Relaxed structures: R-3c Al2O3(0001) on R-3m RbNdS2(10-14)

4 cells of Al2O3(0001) on 2 of RbNdS2(10-14), with [10-10] along [1-210]; the film is strained by +2.0% and −4.8% in the plane and +0.9% along its normal. The learned potential PET-MAD placed the film on the substrate, for up to three pairs of terminations. DFT then relaxed up to 6 Å on each side of the interface, with the rest of the substrate held and the rest of the film rigid, and the same atoms of each slab alone.

The interface (64 Al, 12 Nd, 96 O, 12 Rb and 24 S atoms), relaxed in r2SCAN+rVV10:
208
Lattice="8.3916 0 0 0 9.0447 0 0 0 48" pbc="T T F"
S 0.003 1.717 7.09
S 4.198 1.717 7.09
Rb 2.103 8.158 7.101
Rb 6.299 8.158 7.101
Nd 2.098 3.547 7.401
Nd 6.293 3.547 7.401
S 0.001 5.561 7.451
S 4.197 5.561 7.451
S 2.098 3.72 10.205
S 6.294 3.72 10.205
Nd 4.195 5.734 10.333
Nd 8.391 5.734 10.333
Rb 0.002 1.155 10.353
Rb 4.197 1.155 10.353
S 2.097 7.674 10.53
S 6.293 7.674 10.53
S 0 5.791 13.272
S 4.196 5.791 13.272
Rb 2.098 3.205 13.478
Rb 6.294 3.205 13.478
Nd 2.098 7.728 13.478
Nd 6.294 7.728 13.478
S 0 0.62 13.684
S 4.196 0.62 13.684
S 2.098 7.737 16.341
S 6.294 7.737 16.341
Nd 0 0.629 16.546
Nd 4.196 0.629 16.546
Rb 0 5.152 16.546
Rb 4.196 5.152 16.546
S 2.098 2.567 16.752
S 6.294 2.567 16.752
S 4.215 0.66 19.398
S 8.375 0.662 19.392
Rb 6.297 7.061 19.548
Nd 6.294 2.621 19.604
Rb 2.105 7.083 19.589
Nd 2.1 2.64 19.663
S 4.213 4.491 20.029
S 8.38 4.505 20.038
S 2.082 2.614 22.453
Rb 8.274 0.032 22.561
S 6.278 2.465 22.603
S 6.272 6.211 22.619
Rb 4.333 8.965 22.584
S 2.071 6.828 22.778
Nd 4.104 4.376 23.117
Nd 0.188 4.56 23.114
Al 6.228 1.718 24.77
Al 6.229 6.214 24.821
Al 2.024 8.175 24.781
O 1.978 0.841 25.289
O 4.826 0.869 25.339
O 7.661 0.912 25.319
O 0.535 3.153 25.321
O 3.534 3.193 25.333
O 7.715 5.417 25.332
O 4.767 5.373 25.352
O 1.992 5.474 25.436
O 0.528 7.639 25.434
O 3.56 7.73 25.418
O 6.164 3.283 25.454
O 6.177 7.776 25.459
Al 2.022 3.833 25.963
Al 3.407 1.562 26.129
Al 7.575 3.913 26.31
Al 3.434 6.217 26.284
Al 7.577 8.45 26.295
Al 0.605 1.581 26.367
Al 4.87 8.463 26.532
Al 4.878 3.906 26.568
Al 0.646 6.238 26.556
O 2.074 2.5 27.317
O 0.613 4.633 27.508
O 3.397 4.727 27.51
O 6.33 0.105 27.563
O 0.524 0.156 27.554
O 3.422 0.305 27.55
O 4.717 2.392 27.588
O 7.653 2.529 27.562
O 6.353 4.649 27.56
O 2.151 6.89 27.56
O 4.716 6.891 27.576
O 7.657 7.033 27.589
Al 6.233 1.688 28.395
Al 6.219 6.226 28.419
Al 2.004 8.485 28.39
Al 2.026 3.932 28.528
Al 3.549 1.631 28.878
Al 7.658 3.914 28.886
Al 3.484 6.211 28.878
Al 7.682 8.451 28.881
O 2.07 0.818 29.743
O 4.987 0.978 29.731
O 6.266 3.079 29.743
O 0.792 3.239 29.731
O 2.07 5.341 29.743
O 4.987 5.501 29.731
O 6.266 7.602 29.743
O 0.792 7.762 29.731
O 7.548 0.977 29.758
O 3.352 3.238 29.758
O 7.548 5.499 29.758
O 3.352 7.76 29.758
Al 0.648 1.663 30.601
Al 4.843 3.924 30.601
Al 0.648 6.185 30.601
Al 4.843 8.446 30.601
Al 6.293 1.684 31.064
Al 2.097 3.946 31.064
Al 6.293 6.207 31.064
Al 2.097 8.468 31.064
O 3.588 0.11 31.908
O 6.148 0.108 31.935
O 0.675 0.268 31.922
O 1.953 2.37 31.935
O 7.784 2.371 31.908
O 4.87 2.529 31.922
O 3.588 4.632 31.908
O 6.148 4.631 31.935
O 0.675 4.791 31.922
O 1.953 6.892 31.935
O 7.784 6.893 31.908
O 4.87 7.052 31.922
Al 3.445 1.685 32.779
Al 7.641 3.946 32.779
Al 3.445 6.208 32.779
Al 7.641 8.469 32.779
Al 0.699 1.663 33.243
Al 4.894 3.924 33.243
Al 0.699 6.185 33.243
Al 4.894 8.446 33.243
O 7.665 0.818 34.099
O 2.19 0.978 34.087
O 4.751 0.977 34.114
O 3.469 3.079 34.099
O 0.555 3.238 34.114
O 6.386 3.239 34.087
O 7.665 5.341 34.099
O 2.19 5.501 34.087
O 4.751 5.499 34.114
O 3.469 7.602 34.099
O 0.555 7.76 34.114
O 6.386 7.762 34.087
Al 6.242 1.663 34.958
Al 2.046 3.924 34.958
Al 6.242 6.185 34.958
Al 2.046 8.446 34.958
Al 3.495 1.684 35.421
Al 7.691 3.946 35.421
Al 3.495 6.207 35.421
Al 7.691 8.468 35.421
O 0.791 0.11 36.264
O 3.351 0.108 36.292
O 6.269 0.268 36.279
O 4.987 2.371 36.264
O 7.547 2.37 36.292
O 2.073 2.529 36.279
O 0.791 4.632 36.264
O 3.351 4.631 36.292
O 6.269 4.791 36.279
O 4.987 6.893 36.264
O 7.547 6.892 36.292
O 2.073 7.052 36.279
Al 0.652 1.688 37.137
Al 4.848 3.949 37.137
Al 0.652 6.21 37.137
Al 4.848 8.472 37.137
Al 6.311 1.663 37.587
Al 2.115 3.924 37.587
Al 6.311 6.185 37.587
Al 2.115 8.446 37.587
O 4.892 0.831 38.458
O 1.999 0.96 38.498
O 7.788 0.958 38.456
O 0.696 3.092 38.458
O 3.592 3.22 38.456
O 6.194 3.221 38.498
O 4.892 5.353 38.458
O 1.999 5.482 38.498
O 7.788 5.481 38.456
O 0.696 7.614 38.458
O 3.592 7.742 38.456
O 6.194 7.743 38.498
Al 3.483 1.684 39.481
Al 7.679 3.945 39.481
Al 3.483 6.206 39.481
Al 7.679 8.467 39.481
Al 0.715 1.692 39.732
Al 4.911 3.953 39.732
Al 0.715 6.214 39.732
Al 4.911 8.475 39.732
O 6.334 0.068 40.639
O 3.576 0.239 40.627
O 2.138 2.329 40.639
O 7.772 2.5 40.627
O 6.334 4.59 40.639
O 3.576 4.761 40.627
O 2.138 6.851 40.639
O 7.772 7.023 40.627
O 0.584 0.173 40.651
O 4.779 2.434 40.651
O 0.584 4.695 40.651
O 4.779 6.957 40.651
Al 6.295 1.732 40.858
Al 2.099 3.993 40.858
Al 6.295 6.254 40.858
Al 2.099 8.515 40.858

The strained slab of R-3c Al2O3(0001) alone (64 Al and 96 O atoms), relaxed in r2SCAN+rVV10:
160
Lattice="8.3916 0 0 0 9.0447 0 0 0 28.8" pbc="T T F"
Al 6.241 1.629 6.577
Al 2.045 3.89 6.577
Al 6.24 6.152 6.577
Al 2.045 8.413 6.577
O 4.761 0.863 6.779
O 7.757 0.926 6.756
O 2.007 1.032 6.773
O 0.565 3.124 6.779
O 3.562 3.188 6.755
O 6.203 3.293 6.773
O 4.761 5.385 6.779
O 7.757 5.449 6.756
O 2.007 5.555 6.773
O 0.565 7.646 6.779
O 3.562 7.71 6.756
O 6.203 7.816 6.773
Al 3.429 1.672 7.674
Al 7.625 3.933 7.674
Al 3.429 6.194 7.674
Al 7.624 8.456 7.674
Al 0.661 1.681 7.926
Al 4.856 3.942 7.926
Al 0.661 6.203 7.926
Al 4.856 8.464 7.926
O 6.341 0.146 8.91
O 2.145 2.407 8.91
O 6.341 4.668 8.91
O 2.145 6.93 8.91
O 0.55 0.146 8.953
O 3.448 0.274 8.952
O 4.746 2.407 8.953
O 7.644 2.535 8.952
O 0.55 4.668 8.953
O 3.448 4.797 8.952
O 4.746 6.929 8.953
O 7.644 7.058 8.952
Al 6.224 1.703 9.825
Al 2.028 3.964 9.825
Al 6.224 6.226 9.825
Al 2.028 8.487 9.825
Al 3.493 1.679 10.272
Al 7.689 3.94 10.272
Al 3.493 6.202 10.272
Al 7.689 8.463 10.272
O 2.071 0.837 11.133
O 4.988 0.997 11.121
O 7.549 0.996 11.148
O 6.267 3.098 11.133
O 0.792 3.258 11.121
O 3.353 3.257 11.148
O 2.071 5.36 11.133
O 4.988 5.519 11.121
O 7.549 5.518 11.148
O 6.267 7.621 11.133
O 0.792 7.781 11.121
O 3.353 7.779 11.148
Al 0.648 1.681 11.991
Al 4.844 3.943 11.991
Al 0.648 6.204 11.991
Al 4.844 8.465 11.991
Al 6.293 1.703 12.454
Al 2.098 3.965 12.454
Al 6.293 6.226 12.454
Al 2.098 8.487 12.454
O 3.589 0.129 13.298
O 6.149 0.127 13.325
O 0.675 0.287 13.312
O 1.953 2.389 13.325
O 7.785 2.39 13.298
O 4.871 2.548 13.312
O 6.149 4.65 13.325
O 3.589 4.651 13.298
O 0.675 4.809 13.312
O 1.953 6.911 13.325
O 7.785 6.912 13.298
O 4.871 7.071 13.312
Al 3.446 1.704 14.169
Al 7.641 3.965 14.169
Al 3.446 6.226 14.169
Al 7.641 8.488 14.169
Al 0.699 1.682 14.633
Al 4.895 3.943 14.633
Al 0.699 6.204 14.633
Al 4.895 8.465 14.633
O 7.665 0.837 15.489
O 2.191 0.997 15.478
O 4.751 0.996 15.504
O 3.469 3.098 15.489
O 0.555 3.257 15.504
O 6.387 3.258 15.478
O 7.665 5.36 15.489
O 2.191 5.519 15.478
O 4.751 5.518 15.504
O 3.469 7.621 15.489
O 0.555 7.779 15.504
O 6.387 7.781 15.478
Al 6.243 1.681 16.348
Al 2.047 3.943 16.348
Al 6.243 6.204 16.348
Al 2.047 8.465 16.348
Al 3.496 1.703 16.811
Al 7.692 3.965 16.811
Al 3.496 6.226 16.811
Al 7.692 8.487 16.811
O 0.792 0.129 17.654
O 3.352 0.127 17.682
O 6.27 0.287 17.669
O 4.987 2.39 17.654
O 7.548 2.389 17.682
O 2.074 2.548 17.669
O 3.352 4.65 17.682
O 0.792 4.651 17.654
O 6.27 4.809 17.669
O 4.987 6.912 17.654
O 7.548 6.911 17.682
O 2.074 7.071 17.669
Al 0.652 1.707 18.527
Al 4.848 3.968 18.527
Al 0.652 6.229 18.527
Al 4.848 8.491 18.527
Al 6.311 1.682 18.977
Al 2.116 3.943 18.977
Al 6.311 6.204 18.977
Al 2.116 8.465 18.977
O 4.893 0.85 19.848
O 7.789 0.977 19.846
O 0.697 3.111 19.848
O 3.593 3.239 19.846
O 4.893 5.372 19.848
O 7.789 5.5 19.846
O 0.697 7.633 19.848
O 3.593 7.761 19.846
O 1.999 0.979 19.888
O 6.195 3.24 19.888
O 1.999 5.501 19.888
O 6.195 7.762 19.888
Al 3.484 1.702 20.871
Al 7.68 3.964 20.871
Al 3.484 6.225 20.871
Al 7.68 8.486 20.871
Al 0.716 1.711 21.122
Al 4.912 3.972 21.122
Al 0.716 6.233 21.122
Al 4.912 8.494 21.122
O 6.334 0.087 22.029
O 0.584 0.192 22.041
O 3.576 0.258 22.017
O 2.139 2.348 22.029
O 4.78 2.453 22.041
O 7.772 2.519 22.017
O 6.334 4.609 22.029
O 0.584 4.714 22.041
O 3.576 4.78 22.017
O 2.139 6.87 22.029
O 4.78 6.976 22.041
O 7.772 7.042 22.017
Al 6.296 1.751 22.248
Al 2.1 4.012 22.248
Al 6.296 6.273 22.248
Al 2.1 8.534 22.248
